Relaxed crystal structures

NaAg3S2 (Fd-3m), relaxed in r2SCAN+rVV10:
{"group": "Fd-3m", "origin": 2, "cell": {"a": 12.282}, "sites": [["Na", "16d", 0.5, 0.5, 0.5], ["Ag", "48f", 0.2978, 0.125, 0.125], ["S", "32e", 0.2653, 0.2653, 0.2653]]}

CaAgN (I4/mmm), relaxed in r2SCAN+rVV10:
{"group": "I4/mmm", "cell": {"a": 9.418, "c": 4.909}, "sites": [["Ca", "8j", 0.1733, 0.5, 0], ["Ag", "8h", 0.1594, 0.1594, 0], ["N", "8i", 0.3153, 0, 0]]}

MgAg3PS (F-43m), relaxed in r2SCAN+rVV10:
{"group": "F-43m", "cell": {"a": 11.974}, "sites": [["Mg", "16e", 0.6287, 0.6287, 0.6287], ["Ag", "24f", 0.1731, 0, 0], ["Ag", "24g", 0.0703, 0.25, 0.25], ["P", "16e", 0.8544, 0.8544, 0.8544], ["S", "16e", 0.3991, 0.3991, 0.3991]]}

CaAg3PS (F-43m), relaxed in r2SCAN+rVV10:
{"group": "F-43m", "cell": {"a": 12.379}, "sites": [["Ca", "16e", 0.6267, 0.6267, 0.6267], ["Ag", "24f", 0.1682, 0, 0], ["Ag", "24g", 0.073, 0.25, 0.25], ["P", "16e", 0.8601, 0.8601, 0.8601], ["S", "16e", 0.3918, 0.3918, 0.3918]]}

Ag2S (Fd-3m), relaxed in r2SCAN+rVV10:
{"group": "Fd-3m", "origin": 2, "cell": {"a": 12.071}, "sites": [["Ag", "16c", 0, 0, 0], ["Ag", "48f", 0.4465, 0.125, 0.125], ["S", "32e", 0.2313, 0.2313, 0.2313]]}

NaAgS (Cmcm), relaxed in r2SCAN+rVV10:
{"group": "Cmcm", "cell": {"a": 5.599, "b": 7.386, "c": 5.887}, "sites": [["Ag", "4a", 0, 0, 0], ["Na", "4c", 0, 0.3593, 0.25], ["S", "4c", 0, 0.7429, 0.25]]}

CaAgN (Fddd), relaxed in r2SCAN+rVV10:
{"group": "Fddd", "origin": 2, "cell": {"a": 8.424, "b": 11.106, "c": 8.342}, "sites": [["Ag", "16c", 0, 0, 0], ["Ca", "16f", 0.125, 0.4822, 0.125], ["N", "16g", 0.125, 0.125, 0.8407]]}

MgAgP (Fddd), relaxed in r2SCAN+rVV10:
{"group": "Fddd", "origin": 2, "cell": {"a": 8.876, "b": 11.688, "c": 9.474}, "sites": [["Ag", "16c", 0, 0, 0], ["Mg", "16f", 0.125, 0.4833, 0.125], ["P", "16g", 0.125, 0.125, 0.8352]]}

AgMgN (Fddd), relaxed in r2SCAN+rVV10:
{"group": "Fddd", "origin": 2, "cell": {"a": 7.467, "b": 10.167, "c": 8.317}, "sites": [["Ag", "16c", 0, 0, 0], ["Mg", "16f", 0.125, 0.4873, 0.125], ["N", "16g", 0.125, 0.125, 0.8178]]}
